Relaxed surfaces of Zn2Ni9O13 (C2/m)

Miller indices refer to the conventional cell with roughly a = 9.8 Å, b = 2.9 Å, c = 16.4 Å, beta = 99.0°. A slab's termination, or an adsorbate's site, needn't be the most stable one. Unless it was free, the lattice is the bulk crystal's, which may come from another functional.

A (001) slab (18 Ni, 26 O and 4 Zn atoms, net moment 1.5 μB), relaxed in RPBE with the first 42 atoms held:
48
Lattice="2.9276 0 0 -1.4638 4.8785 0 0 0 45.3198" pbc="T T F"
O 0 1.744 5.729
Zn 1.464 0.538 6.068
O 1.464 4.145 7.068
Ni 0 2.774 7.372
O 1.464 1.619 8.406
Ni 0 0.197 8.842
O 0 3.769 9.65
Ni 1.464 2.416 10.178
O 0 1.063 10.705
Ni 0 4.635 11.513
O 1.464 3.22 11.931
Ni 0 2.054 12.932
O 1.464 0.698 13.215
O 0 3.073 14.615
Zn 1.464 4.499 14.606
O 1.464 0.716 16.025
Ni 0 2.089 16.312
O 1.464 3.352 17.264
Ni 0 4.728 17.707
O 0 1.185 18.365
Ni 1.464 2.522 19.023
O 0 3.897 19.467
Ni 0 0.281 20.418
O 1.464 1.654 20.705
Zn 0 2.75 22.124
O 1.464 4.177 22.115
O 1.464 1.673 23.515
Ni 0 0.317 23.798
O 0 4.029 24.799
Ni 1.464 2.614 25.217
O 0 1.307 26.025
Ni 0 4.833 26.553
O 1.464 3.48 27.08
Ni 0 2.173 27.888
O 1.464 0.758 28.306
Ni 1.464 4.47 29.307
O 0 3.115 29.59
O 0 0.61 30.99
Zn 1.464 2.037 30.981
O 0 3.133 32.4
Ni 1.464 4.506 32.687
O 1.464 0.89 33.638
Ni 0 2.245 34.071
O 1.464 3.627 34.574
Ni 0 4.84 35.447
O 0 1.513 35.904
Ni 1.464 2.66 36.619
O 0 3.777 37.054

A (001) slab with O added as an adsorbate (36 Ni, 53 O and 8 Zn atoms, net moment 0.8 μB), relaxed in RPBE with the first 84 atoms held:
97
Lattice="1.4638 4.8785 0 -5.8552 0 0 0 0 45.3198" pbc="T T F"
O -2.928 1.744 5.729
O 0 1.744 5.729
Zn -4.391 0.538 6.068
Zn -1.464 0.538 6.068
O -4.391 4.145 7.068
O -1.464 4.145 7.068
Ni -2.928 2.774 7.372
Ni 0 2.774 7.372
O -4.391 1.619 8.406
O -1.464 1.619 8.406
Ni -2.928 0.197 8.842
Ni 0 0.197 8.842
O -2.928 3.769 9.65
O 0 3.769 9.65
Ni -4.391 2.416 10.178
Ni -1.464 2.416 10.178
O -2.928 1.063 10.705
O 0 1.063 10.705
Ni -2.928 4.635 11.513
Ni 0 4.635 11.513
O -4.391 3.22 11.931
O -1.464 3.22 11.931
Ni -2.928 2.054 12.932
Ni 0 2.054 12.932
O -4.391 0.698 13.215
O -1.464 0.698 13.215
O -2.928 3.073 14.615
O 0 3.073 14.615
Zn -4.391 4.499 14.606
Zn -1.464 4.499 14.606
O -4.391 0.716 16.025
O -1.464 0.716 16.025
Ni -2.928 2.089 16.312
Ni 0 2.089 16.312
O -4.391 3.352 17.264
O -1.464 3.352 17.264
Ni -2.928 4.728 17.707
Ni 0 4.728 17.707
O -2.928 1.185 18.365
O 0 1.185 18.365
Ni -4.391 2.522 19.023
Ni -1.464 2.522 19.023
O -2.928 3.897 19.467
O 0 3.897 19.467
Ni -2.928 0.281 20.418
Ni 0 0.281 20.418
O -4.391 1.654 20.705
O -1.464 1.654 20.705
Zn -2.928 2.75 22.124
Zn 0 2.75 22.124
O -4.391 4.177 22.115
O -1.464 4.177 22.115
O -4.391 1.673 23.515
O -1.464 1.673 23.515
Ni -2.928 0.317 23.798
Ni 0 0.317 23.798
O -2.928 4.029 24.799
O 0 4.029 24.799
Ni -4.391 2.614 25.217
Ni -1.464 2.614 25.217
O -2.928 1.307 26.025
O 0 1.307 26.025
Ni -2.928 4.833 26.553
Ni 0 4.833 26.553
O -4.391 3.48 27.08
O -1.464 3.48 27.08
Ni -2.928 2.173 27.888
Ni 0 2.173 27.888
O -4.391 0.758 28.306
O -1.464 0.758 28.306
Ni -4.391 4.47 29.307
Ni -1.464 4.47 29.307
O -2.928 3.115 29.59
O 0 3.115 29.59
O -2.928 0.61 30.99
O 0 0.61 30.99
Zn -4.391 2.037 30.981
Zn -1.464 2.037 30.981
O -2.928 3.133 32.4
O 0 3.133 32.4
Ni -4.391 4.506 32.687
Ni -1.464 4.506 32.687
O -4.391 0.89 33.638
O -1.464 0.89 33.638
Ni -2.942 2.229 34.092
Ni 0.016 2.241 34.09
O -4.434 3.679 34.576
O -1.418 3.628 34.663
Ni 0.022 4.862 35.366
Ni -4.397 0.063 35.521
O -2.773 1.336 35.813
O -0.154 1.347 35.823
Ni -1.481 2.64 36.597
O -0.089 3.896 37.016
O -2.884 3.851 37.091
Ni -4.42 3.467 37.949
O -4.752 2.842 39.432

A (001) slab (36 Ni, 52 O and 8 Zn atoms), relaxed in RPBE with the first 84 atoms held:
96
Lattice="1.4638 4.8785 0 -5.8552 0 0 0 0 45.3198" pbc="T T F"
O -2.928 1.744 5.729
O 0 1.744 5.729
Zn -4.391 0.538 6.068
Zn -1.464 0.538 6.068
O -4.391 4.145 7.068
O -1.464 4.145 7.068
Ni -2.928 2.774 7.372
Ni 0 2.774 7.372
O -4.391 1.619 8.406
O -1.464 1.619 8.406
Ni -2.928 0.197 8.842
Ni 0 0.197 8.842
O -2.928 3.769 9.65
O 0 3.769 9.65
Ni -4.391 2.416 10.178
Ni -1.464 2.416 10.178
O -2.928 1.063 10.705
O 0 1.063 10.705
Ni -2.928 4.635 11.513
Ni 0 4.635 11.513
O -4.391 3.22 11.931
O -1.464 3.22 11.931
Ni -2.928 2.054 12.932
Ni 0 2.054 12.932
O -4.391 0.698 13.215
O -1.464 0.698 13.215
O -2.928 3.073 14.615
O 0 3.073 14.615
Zn -4.391 4.499 14.606
Zn -1.464 4.499 14.606
O -4.391 0.716 16.025
O -1.464 0.716 16.025
Ni -2.928 2.089 16.312
Ni 0 2.089 16.312
O -4.391 3.352 17.264
O -1.464 3.352 17.264
Ni -2.928 4.728 17.707
Ni 0 4.728 17.707
O -2.928 1.185 18.365
O 0 1.185 18.365
Ni -4.391 2.522 19.023
Ni -1.464 2.522 19.023
O -2.928 3.897 19.467
O 0 3.897 19.467
Ni -2.928 0.281 20.418
Ni 0 0.281 20.418
O -4.391 1.654 20.705
O -1.464 1.654 20.705
Zn -2.928 2.75 22.124
Zn 0 2.75 22.124
O -4.391 4.177 22.115
O -1.464 4.177 22.115
O -4.391 1.673 23.515
O -1.464 1.673 23.515
Ni -2.928 0.317 23.798
Ni 0 0.317 23.798
O -2.928 4.029 24.799
O 0 4.029 24.799
Ni -4.391 2.614 25.217
Ni -1.464 2.614 25.217
O -2.928 1.307 26.025
O 0 1.307 26.025
Ni -2.928 4.833 26.553
Ni 0 4.833 26.553
O -4.391 3.48 27.08
O -1.464 3.48 27.08
Ni -2.928 2.173 27.888
Ni 0 2.173 27.888
O -4.391 0.758 28.306
O -1.464 0.758 28.306
Ni -4.391 4.47 29.307
Ni -1.464 4.47 29.307
O -2.928 3.115 29.59
O 0 3.115 29.59
O -2.928 0.61 30.99
O 0 0.61 30.99
Zn -4.391 2.037 30.981
Zn -1.464 2.037 30.981
O -2.928 3.133 32.4
O 0 3.133 32.4
Ni -4.391 4.506 32.687
Ni -1.464 4.506 32.687
O -4.391 0.89 33.638
O -1.464 0.89 33.638
Ni -2.945 2.234 34.099
Ni 0.006 2.24 34.091
O -1.445 3.692 34.545
O -4.455 3.677 34.583
Ni -0.014 4.857 35.349
Ni -4.368 0.017 35.506
O -2.76 1.339 35.833
O -0.157 1.333 35.83
Ni -1.445 2.56 36.617
O -0.169 3.856 37.004
O -2.71 3.79 37.169
Ni -4.389 3.605 37.567

A (001) slab with Cl added as an adsorbate (1 Cl, 36 Ni, 52 O and 8 Zn atoms, net moment 5.2 μB), relaxed in RPBE with the first 84 atoms held:
97
Lattice="1.4638 4.8785 0 -5.8552 0 0 0 0 45.3198" pbc="T T F"
O -2.928 3.796 5.759
O 0 3.796 5.759
Ni -4.391 2.679 6.194
Ni -1.464 2.679 6.194
O -2.928 1.532 6.909
O 0 1.532 6.909
Ni -2.928 4.857 7.368
Ni 0 4.857 7.368
O -4.391 3.637 8.238
O -1.464 3.637 8.238
Ni -2.928 2.265 8.737
Ni 0 2.265 8.737
O -4.391 0.89 9.181
O -1.464 0.89 9.181
Ni -4.391 4.506 10.133
Ni -1.464 4.506 10.133
O -2.928 3.133 10.42
O 0 3.133 10.42
O -2.928 0.61 11.83
O 0 0.61 11.83
Zn -4.391 2.037 11.839
Zn -1.464 2.037 11.839
O -2.928 3.115 13.229
O 0 3.115 13.229
Ni -4.391 4.47 13.513
Ni -1.464 4.47 13.513
O -4.391 0.758 14.514
O -1.464 0.758 14.514
Ni -2.928 2.173 14.932
Ni 0 2.173 14.932
O -4.391 3.48 15.74
O -1.464 3.48 15.74
Ni -2.928 4.833 16.267
Ni 0 4.833 16.267
O -2.928 1.307 16.795
O 0 1.307 16.795
Ni -4.391 2.614 17.603
Ni -1.464 2.614 17.603
O -2.928 4.029 18.021
O 0 4.029 18.021
Ni -2.928 0.317 19.022
Ni 0 0.317 19.022
O -4.391 1.673 19.305
O -1.464 1.673 19.305
Zn -2.928 2.75 20.696
Zn 0 2.75 20.696
O -4.391 4.177 20.705
O -1.464 4.177 20.705
O -4.391 1.654 22.115
O -1.464 1.654 22.115
Ni -2.928 0.281 22.402
Ni 0 0.281 22.402
O -2.928 3.897 23.353
O 0 3.897 23.353
Ni -4.391 2.522 23.797
Ni -1.464 2.522 23.797
O -2.928 1.185 24.455
O 0 1.185 24.455
Ni -2.928 4.728 25.112
Ni 0 4.728 25.112
O -4.391 3.352 25.556
O -1.464 3.352 25.556
Ni -2.928 2.089 26.508
Ni 0 2.089 26.508
O -4.391 0.716 26.795
O -1.464 0.716 26.795
O -2.928 3.073 28.205
O 0 3.073 28.205
Zn -4.391 4.499 28.214
Zn -1.464 4.499 28.214
O -4.391 0.698 29.604
O -1.464 0.698 29.604
Ni -2.928 2.054 29.887
Ni 0 2.054 29.887
O -4.391 3.22 30.889
O -1.464 3.22 30.889
Ni -2.928 4.635 31.307
Ni 0 4.635 31.307
O -2.928 1.063 32.115
O 0 1.063 32.115
Ni -4.391 2.416 32.642
Ni -1.464 2.416 32.642
O -2.928 3.769 33.17
O 0 3.769 33.17
Ni -2.945 0.194 34
Ni 0.013 0.181 33.985
O -4.429 1.644 34.411
O -1.416 1.632 34.395
Ni -0.002 2.822 35.163
Ni -2.924 2.846 35.59
O -4.518 4.051 35.667
O -1.351 4.06 35.651
O -0.109 1.987 36.783
Zn -1.397 0.444 36.922
O -2.853 1.734 37.168
Zn -4.517 1.298 37.838
Cl 1.413 4.864 39.034

A (001) slab (36 Ni, 52 O and 8 Zn atoms, net moment 4.4 μB), relaxed in RPBE with the first 84 atoms held:
96
Lattice="1.4638 4.8785 0 -5.8552 0 0 0 0 45.3198" pbc="T T F"
O -2.928 3.796 5.759
O 0 3.796 5.759
Ni -4.391 2.679 6.194
Ni -1.464 2.679 6.194
O -2.928 1.532 6.909
O 0 1.532 6.909
Ni -2.928 4.857 7.368
Ni 0 4.857 7.368
O -4.391 3.637 8.238
O -1.464 3.637 8.238
Ni -2.928 2.265 8.737
Ni 0 2.265 8.737
O -4.391 0.89 9.181
O -1.464 0.89 9.181
Ni -4.391 4.506 10.133
Ni -1.464 4.506 10.133
O -2.928 3.133 10.42
O 0 3.133 10.42
O -2.928 0.61 11.83
O 0 0.61 11.83
Zn -4.391 2.037 11.839
Zn -1.464 2.037 11.839
O -2.928 3.115 13.229
O 0 3.115 13.229
Ni -4.391 4.47 13.513
Ni -1.464 4.47 13.513
O -4.391 0.758 14.514
O -1.464 0.758 14.514
Ni -2.928 2.173 14.932
Ni 0 2.173 14.932
O -4.391 3.48 15.74
O -1.464 3.48 15.74
Ni -2.928 4.833 16.267
Ni 0 4.833 16.267
O -2.928 1.307 16.795
O 0 1.307 16.795
Ni -4.391 2.614 17.603
Ni -1.464 2.614 17.603
O -2.928 4.029 18.021
O 0 4.029 18.021
Ni -2.928 0.317 19.022
Ni 0 0.317 19.022
O -4.391 1.673 19.305
O -1.464 1.673 19.305
Zn -2.928 2.75 20.696
Zn 0 2.75 20.696
O -4.391 4.177 20.705
O -1.464 4.177 20.705
O -4.391 1.654 22.115
O -1.464 1.654 22.115
Ni -2.928 0.281 22.402
Ni 0 0.281 22.402
O -2.928 3.897 23.353
O 0 3.897 23.353
Ni -4.391 2.522 23.797
Ni -1.464 2.522 23.797
O -2.928 1.185 24.455
O 0 1.185 24.455
Ni -2.928 4.728 25.112
Ni 0 4.728 25.112
O -4.391 3.352 25.556
O -1.464 3.352 25.556
Ni -2.928 2.089 26.508
Ni 0 2.089 26.508
O -4.391 0.716 26.795
O -1.464 0.716 26.795
O -2.928 3.073 28.205
O 0 3.073 28.205
Zn -4.391 4.499 28.214
Zn -1.464 4.499 28.214
O -4.391 0.698 29.604
O -1.464 0.698 29.604
Ni -2.928 2.054 29.887
Ni 0 2.054 29.887
O -4.391 3.22 30.889
O -1.464 3.22 30.889
Ni -2.928 4.635 31.307
Ni 0 4.635 31.307
O -2.928 1.063 32.115
O 0 1.063 32.115
Ni -4.391 2.416 32.642
Ni -1.464 2.416 32.642
O -2.928 3.769 33.17
O 0 3.769 33.17
Ni -2.932 0.177 33.977
Ni 0.006 0.158 33.986
O -4.42 1.625 34.429
O -1.438 1.631 34.433
Ni -0.005 2.754 35.262
Ni -2.901 2.855 35.483
O -4.512 4.021 35.699
O -1.329 4.073 35.662
Zn -1.503 0.428 36.694
O -0.236 1.839 37.114
O -2.706 1.871 37.258
Zn -4.41 1.524 37.486
